Relaxed structures from a DFT study of the Rh adatom on Al/Rh-terminated CsCl-type RhAl(211)

They can include metastable forms and reference structures, such as a clean host or a free molecule. Learned potentials proposed many of the starting structures, and made any amorphous part.

A slab (Al32Rh33), relaxed in r2SCAN with the first 24 atoms held:
65
Lattice="8.4246 -5.159 0 8.4246 5.159 0 0 0 24" pbc="T T F"
Rh 6.318 -1.72 6.5
Rh 10.531 -1.72 6.5
Al 2.106 0.86 6.5
Al 6.318 0.86 6.5
Al 10.531 0.86 6.5
Al 14.743 0.86 6.5
Rh 6.318 3.439 6.5
Rh 10.531 3.439 6.5
Al 4.212 -2.579 7.716
Al 8.425 -2.58 7.716
Rh 0 0 7.716
Rh 4.212 0 7.716
Rh 8.425 0 7.716
Rh 12.637 0 7.716
Al 4.212 2.579 7.716
Al 8.425 2.58 7.716
Rh 6.318 -3.439 8.932
Rh 10.531 -3.439 8.932
Al 2.106 -0.86 8.932
Al 6.318 -0.86 8.932
Al 10.531 -0.86 8.932
Al 14.743 -0.86 8.932
Rh 6.318 1.72 8.932
Rh 10.531 1.72 8.932
Al 8.43 -4.33 10.107
Rh 4.21 -1.75 10.149
Rh 8.427 -1.75 10.149
Al 4.212 0.825 10.105
Al 8.425 0.826 10.105
Al 12.632 0.828 10.107
Rh 12.637 -1.751 10.155
Rh 8.425 3.408 10.155
Rh 2.111 -0.026 11.345
Rh 6.319 -0.026 11.345
Rh 10.526 -0.026 11.345
Rh 14.743 -0.027 11.33
Al 6.319 -2.607 11.377
Al 10.534 -2.607 11.388
Al 6.318 2.543 11.384
Al 10.528 2.552 11.388
Rh 8.442 -3.489 12.526
Rh 4.206 1.667 12.523
Rh 8.431 1.667 12.523
Rh 12.619 1.67 12.526
Al 4.21 -0.902 12.577
Al 8.427 -0.902 12.577
Al 12.628 -0.904 12.58
Al 8.433 4.255 12.58
Rh 6.319 -1.774 13.738
Al 14.743 0.75 13.738
Rh 10.527 -1.823 13.799
Rh 6.319 3.309 13.777
Rh 10.534 3.336 13.799
Al 2.08 0.766 13.904
Al 6.319 0.777 13.871
Al 10.557 0.766 13.904
Rh 12.684 -0.088 14.88
Rh 4.207 -0.033 14.855
Rh 8.43 -0.033 14.855
Al 4.199 2.527 14.913
Al 8.438 2.526 14.912
Rh 8.378 5.071 14.88
Al 8.402 -2.616 14.964
Al 12.659 2.542 14.964
Rh 6.319 -3.511 15.916

A slab (Al32Rh33), relaxed in r2SCAN with the first 24 atoms held:
65
Lattice="8.4246 -5.159 0 8.4246 5.159 0 0 0 24" pbc="T T F"
Rh 6.318 -1.72 6.5
Rh 10.531 -1.72 6.5
Al 2.106 0.86 6.5
Al 6.318 0.86 6.5
Al 10.531 0.86 6.5
Al 14.743 0.86 6.5
Rh 6.318 3.439 6.5
Rh 10.531 3.439 6.5
Al 4.212 -2.579 7.716
Al 8.425 -2.58 7.716
Rh 0 0 7.716
Rh 4.212 0 7.716
Rh 8.425 0 7.716
Rh 12.637 0 7.716
Al 4.212 2.579 7.716
Al 8.425 2.58 7.716
Rh 6.318 -3.439 8.932
Rh 10.531 -3.439 8.932
Al 2.106 -0.86 8.932
Al 6.318 -0.86 8.932
Al 10.531 -0.86 8.932
Al 14.743 -0.86 8.932
Rh 6.318 1.72 8.932
Rh 10.531 1.72 8.932
Al 8.428 -4.33 10.131
Rh 4.206 -1.751 10.147
Rh 8.433 -1.748 10.139
Al 4.208 0.827 10.108
Al 8.423 0.828 10.108
Al 12.635 0.822 10.105
Rh 12.632 -1.758 10.163
Rh 8.427 3.411 10.155
Al 6.332 -2.636 11.315
Rh 6.308 -0.026 11.335
Rh 10.538 -0.021 11.345
Rh 14.732 -0.03 11.343
Al 10.526 -2.612 11.406
Rh 2.109 -0.021 11.354
Al 6.316 2.547 11.383
Al 10.534 2.553 11.388
Al 8.45 -0.92 12.55
Rh 8.434 1.666 12.525
Rh 12.651 1.675 12.518
Rh 8.424 -3.486 12.552
Al 4.194 -0.899 12.574
Al 12.621 -0.907 12.589
Rh 4.205 1.649 12.553
Al 8.423 4.261 12.576
Rh 6.339 -1.812 13.635
Rh 10.5 -1.83 13.797
Rh 6.315 3.334 13.762
Rh 10.537 3.339 13.78
Al 6.326 0.831 13.854
Al 10.564 0.786 13.88
Al 14.806 0.808 13.929
Al 2.066 0.8 13.956
Rh 8.421 -0.059 14.828
Rh 4.303 -0.121 14.915
Rh 12.674 -0.036 14.851
Al 4.213 2.533 14.921
Al 12.615 2.509 14.911
Rh 8.427 4.961 14.886
Al 8.422 2.467 14.955
Rh 8.234 -2.747 15.218
Al 6.476 -1.091 15.964

A slab (Al32Rh33), relaxed in r2SCAN with the first 24 atoms held:
65
Lattice="8.4246 -5.159 0 8.4246 5.159 0 0 0 24" pbc="T T F"
Rh 6.318 -1.72 6.5
Rh 10.531 -1.72 6.5
Al 2.106 0.86 6.5
Al 6.318 0.86 6.5
Al 10.531 0.86 6.5
Al 14.743 0.86 6.5
Rh 6.318 3.439 6.5
Rh 10.531 3.439 6.5
Al 4.212 -2.579 7.716
Al 8.425 -2.58 7.716
Rh 0 0 7.716
Rh 4.212 0 7.716
Rh 8.425 0 7.716
Rh 12.637 0 7.716
Al 4.212 2.579 7.716
Al 8.425 2.58 7.716
Rh 6.318 -3.439 8.932
Rh 10.531 -3.439 8.932
Al 2.106 -0.86 8.932
Al 6.318 -0.86 8.932
Al 10.531 -0.86 8.932
Al 14.743 -0.86 8.932
Rh 6.318 1.72 8.932
Rh 10.531 1.72 8.932
Al 8.425 -4.336 10.092
Rh 8.425 -1.729 10.132
Al 4.211 0.817 10.104
Al 8.425 0.837 10.125
Al 12.638 0.817 10.104
Rh 4.215 -1.757 10.157
Rh 12.635 -1.757 10.157
Rh 8.425 3.408 10.168
Rh 2.106 -0.05 11.345
Rh 14.743 -0.05 11.345
Al 6.325 -2.609 11.381
Al 10.524 -2.609 11.381
Rh 6.327 -0.026 11.351
Rh 10.521 -0.026 11.352
Al 6.329 2.536 11.377
Al 10.52 2.536 11.376
Rh 8.425 -3.519 12.474
Rh 4.221 1.643 12.518
Rh 12.628 1.643 12.518
Al 4.259 -0.939 12.578
Al 8.425 -0.902 12.597
Al 12.59 -0.939 12.578
Rh 8.425 1.694 12.575
Al 8.424 4.282 12.689
Al 2.143 0.78 13.746
Al 14.706 0.78 13.745
Rh 6.395 -1.866 13.805
Rh 10.454 -1.866 13.805
Rh 6.263 3.288 13.787
Rh 10.586 3.287 13.787
Al 6.311 0.753 13.919
Al 10.538 0.752 13.919
Rh 4.177 -0.128 14.857
Rh 12.672 -0.128 14.857
Rh 8.425 -0.012 14.88
Al 4.137 2.465 14.941
Al 12.713 2.465 14.942
Al 8.424 -3.219 14.976
Al 8.425 2.666 14.994
Rh 1.281 -0.257 15.688
Rh 15.567 -0.252 15.688

A slab (Al32Rh33), relaxed in r2SCAN with the first 24 atoms held:
65
Lattice="8.4246 -5.159 0 8.4246 5.159 0 0 0 24" pbc="T T F"
Rh 6.318 -1.72 6.5
Rh 10.531 -1.72 6.5
Al 2.106 0.86 6.5
Al 6.318 0.86 6.5
Al 10.531 0.86 6.5
Al 14.743 0.86 6.5
Rh 6.318 3.439 6.5
Rh 10.531 3.439 6.5
Al 4.212 -2.579 7.716
Al 8.425 -2.58 7.716
Rh 0 0 7.716
Rh 4.212 0 7.716
Rh 8.425 0 7.716
Rh 12.637 0 7.716
Al 4.212 2.579 7.716
Al 8.425 2.58 7.716
Rh 6.318 -3.439 8.932
Rh 10.531 -3.439 8.932
Al 2.106 -0.86 8.932
Al 6.318 -0.86 8.932
Al 10.531 -0.86 8.932
Al 14.743 -0.86 8.932
Rh 6.318 1.72 8.932
Rh 10.531 1.72 8.932
Al 8.432 -4.322 10.141
Rh 4.208 -1.752 10.147
Rh 8.431 -1.743 10.143
Al 4.212 0.823 10.108
Al 8.425 0.827 10.11
Al 12.628 0.825 10.111
Rh 12.63 -1.755 10.157
Rh 8.426 3.412 10.158
Al 6.329 -2.623 11.335
Rh 2.116 -0.03 11.349
Rh 6.324 -0.03 11.338
Rh 10.525 -0.019 11.342
Rh 14.731 -0.031 11.319
Al 10.528 -2.611 11.393
Al 6.316 2.541 11.375
Al 10.527 2.552 11.392
Rh 8.436 -3.48 12.544
Rh 4.206 1.645 12.533
Rh 8.435 1.655 12.531
Rh 12.631 1.673 12.526
Al 4.216 -0.913 12.579
Al 8.438 -0.928 12.604
Al 12.612 -0.909 12.589
Al 8.434 4.263 12.59
Rh 6.327 -1.784 13.672
Al 14.765 0.775 13.736
Rh 6.309 3.329 13.739
Rh 10.553 -1.796 13.757
Al 6.306 0.826 13.845
Rh 10.539 3.336 13.794
Al 2.021 0.792 13.901
Al 10.566 0.776 13.908
Rh 4.217 -0.065 14.894
Rh 12.7 -0.063 14.886
Rh 8.364 -0.022 14.895
Al 4.223 2.538 14.919
Al 8.404 2.526 14.921
Rh 8.334 5.028 14.894
Al 12.618 2.515 15.001
Rh 6.308 -3.4 15.915
Al 6.309 -0.966 15.993

A slab (Al32Rh33), relaxed in r2SCAN with the first 24 atoms held:
65
Lattice="8.4246 -5.159 0 8.4246 5.159 0 0 0 24" pbc="T T F"
Rh 6.318 -1.72 6.5
Rh 10.531 -1.72 6.5
Al 2.106 0.86 6.5
Al 6.318 0.86 6.5
Al 10.531 0.86 6.5
Al 14.743 0.86 6.5
Rh 6.318 3.439 6.5
Rh 10.531 3.439 6.5
Al 4.212 -2.579 7.716
Al 8.425 -2.58 7.716
Rh 0 0 7.716
Rh 4.212 0 7.716
Rh 8.425 0 7.716
Rh 12.637 0 7.716
Al 4.212 2.579 7.716
Al 8.425 2.58 7.716
Rh 6.318 -3.439 8.932
Rh 10.531 -3.439 8.932
Al 2.106 -0.86 8.932
Al 6.318 -0.86 8.932
Al 10.531 -0.86 8.932
Al 14.743 -0.86 8.932
Rh 6.318 1.72 8.932
Rh 10.531 1.72 8.932
Al 8.425 -4.333 10.105
Rh 4.215 -1.75 10.149
Al 4.212 0.826 10.105
Al 8.419 0.828 10.107
Al 12.642 0.828 10.107
Rh 8.422 3.409 10.149
Rh 8.425 -1.751 10.155
Rh 12.637 -1.751 10.155
Rh 2.106 -0.026 11.345
Rh 6.314 -0.026 11.345
Rh 10.531 -0.027 11.33
Rh 14.747 -0.026 11.345
Al 6.321 -2.607 11.388
Al 10.531 -2.616 11.384
Al 6.316 2.552 11.388
Al 10.531 2.552 11.377
Rh 8.418 -3.492 12.523
Rh 4.219 1.667 12.523
Rh 8.407 1.67 12.526
Rh 12.654 1.67 12.526
Al 4.215 -0.902 12.576
Al 8.416 -0.904 12.58
Al 12.645 -0.904 12.58
Al 8.422 4.257 12.576
Al 10.531 0.75 13.738
Rh 10.531 3.384 13.738
Rh 6.315 -1.823 13.799
Rh 10.531 -1.85 13.776
Rh 6.322 3.336 13.799
Al 2.106 0.777 13.871
Al 6.345 0.766 13.904
Al 14.716 0.766 13.904
Al 8.412 -2.633 14.913
Rh 8.471 -0.089 14.88
Rh 12.59 -0.089 14.88
Rh 4.217 -0.034 14.855
Al 4.225 2.526 14.913
Rh 8.42 5.125 14.855
Al 8.447 2.542 14.964
Al 12.614 2.542 14.964
Rh 10.531 1.648 15.916

A slab (Al32Rh33), relaxed in r2SCAN with the first 24 atoms held:
65
Lattice="8.4246 -5.159 0 8.4246 5.159 0 0 0 24" pbc="T T F"
Rh 6.318 -1.72 6.5
Rh 10.531 -1.72 6.5
Al 2.106 0.86 6.5
Al 6.318 0.86 6.5
Al 10.531 0.86 6.5
Al 14.743 0.86 6.5
Rh 6.318 3.439 6.5
Rh 10.531 3.439 6.5
Al 4.212 -2.579 7.716
Al 8.425 -2.58 7.716
Rh 0 0 7.716
Rh 4.212 0 7.716
Rh 8.425 0 7.716
Rh 12.637 0 7.716
Al 4.212 2.579 7.716
Al 8.425 2.58 7.716
Rh 6.318 -3.439 8.932
Rh 10.531 -3.439 8.932
Al 2.106 -0.86 8.932
Al 6.318 -0.86 8.932
Al 10.531 -0.86 8.932
Al 14.743 -0.86 8.932
Rh 6.318 1.72 8.932
Rh 10.531 1.72 8.932
Al 8.426 -4.333 10.111
Rh 12.635 -1.744 10.149
Al 4.202 0.832 10.112
Al 8.435 0.83 10.107
Al 12.636 0.821 10.112
Rh 4.212 -1.757 10.151
Rh 8.425 -1.752 10.155
Rh 8.427 3.408 10.155
Rh 2.1 -0.023 11.349
Rh 6.325 -0.04 11.298
Rh 14.751 -0.031 11.35
Al 6.32 -2.631 11.38
Al 10.52 -2.602 11.391
Rh 10.527 -0.022 11.351
Al 10.533 2.549 11.39
Al 6.319 2.558 11.385
Rh 8.432 -3.489 12.529
Rh 12.631 1.645 12.526
Rh 4.188 1.676 12.513
Rh 8.435 1.668 12.532
Al 4.203 -0.917 12.558
Al 8.423 -0.897 12.604
Al 12.624 -0.927 12.594
Al 8.437 4.263 12.594
Al 6.253 0.75 13.63
Rh 6.311 -1.87 13.751
Rh 10.487 -1.782 13.785
Rh 6.315 3.339 13.788
Rh 10.555 3.329 13.784
Al 14.757 0.765 13.882
Al 2.207 0.814 13.955
Al 10.476 0.771 13.965
Al 8.415 -2.583 14.921
Rh 4.308 -0.218 14.889
Rh 12.642 -0.082 14.859
Rh 0.054 0.004 14.858
Rh 8.203 0.035 14.95
Al 12.624 2.445 14.943
Al 8.469 2.587 14.944
Rh 4.279 2.408 15.17
Al 6.254 1.376 16.087

A slab (Al32Rh33), relaxed in r2SCAN with the first 24 atoms held:
65
Lattice="8.4246 -5.159 0 8.4246 5.159 0 0 0 24" pbc="T T F"
Rh 6.318 -1.72 6.5
Rh 10.531 -1.72 6.5
Al 2.106 0.86 6.5
Al 6.318 0.86 6.5
Al 10.531 0.86 6.5
Al 14.743 0.86 6.5
Rh 6.318 3.439 6.5
Rh 10.531 3.439 6.5
Al 4.212 -2.579 7.716
Al 8.425 -2.58 7.716
Rh 0 0 7.716
Rh 4.212 0 7.716
Rh 8.425 0 7.716
Rh 12.637 0 7.716
Al 4.212 2.579 7.716
Al 8.425 2.58 7.716
Rh 6.318 -3.439 8.932
Rh 10.531 -3.439 8.932
Al 2.106 -0.86 8.932
Al 6.318 -0.86 8.932
Al 10.531 -0.86 8.932
Al 14.743 -0.86 8.932
Rh 6.318 1.72 8.932
Rh 10.531 1.72 8.932
Al 8.427 -4.333 10.106
Rh 4.212 -1.756 10.148
Rh 8.427 -1.751 10.149
Rh 12.637 -1.745 10.143
Al 4.212 0.827 10.112
Al 8.422 0.826 10.106
Al 12.637 0.823 10.108
Rh 8.422 3.408 10.149
Rh 2.098 -0.03 11.346
Rh 6.327 -0.03 11.346
Rh 10.525 -0.02 11.338
Rh 14.749 -0.02 11.338
Al 6.325 -2.612 11.384
Al 10.534 -2.611 11.383
Al 6.315 2.548 11.383
Al 10.524 2.547 11.384
Rh 8.435 -3.485 12.518
Al 4.212 -0.909 12.542
Rh 4.212 1.659 12.504
Rh 8.414 1.674 12.518
Rh 12.637 1.662 12.519
Al 8.422 -0.894 12.577
Al 12.637 -0.919 12.571
Al 8.427 4.265 12.577
Rh 6.318 -1.833 13.769
Rh 10.547 -1.79 13.751
Rh 10.531 3.326 13.769
Rh 6.301 3.369 13.751
Al 2.195 0.83 13.946
Al 6.229 0.83 13.945
Al 10.517 0.791 13.881
Al 14.757 0.791 13.881
Rh 12.637 -0.064 14.844
Rh 0.042 -0.016 14.844
Rh 8.382 -0.016 14.845
Al 8.451 -2.604 14.892
Rh 4.212 -0.264 14.911
Al 8.397 2.555 14.892
Al 12.637 2.441 14.956
Rh 4.212 2.397 15.14
Al 4.207 0.949 16.96
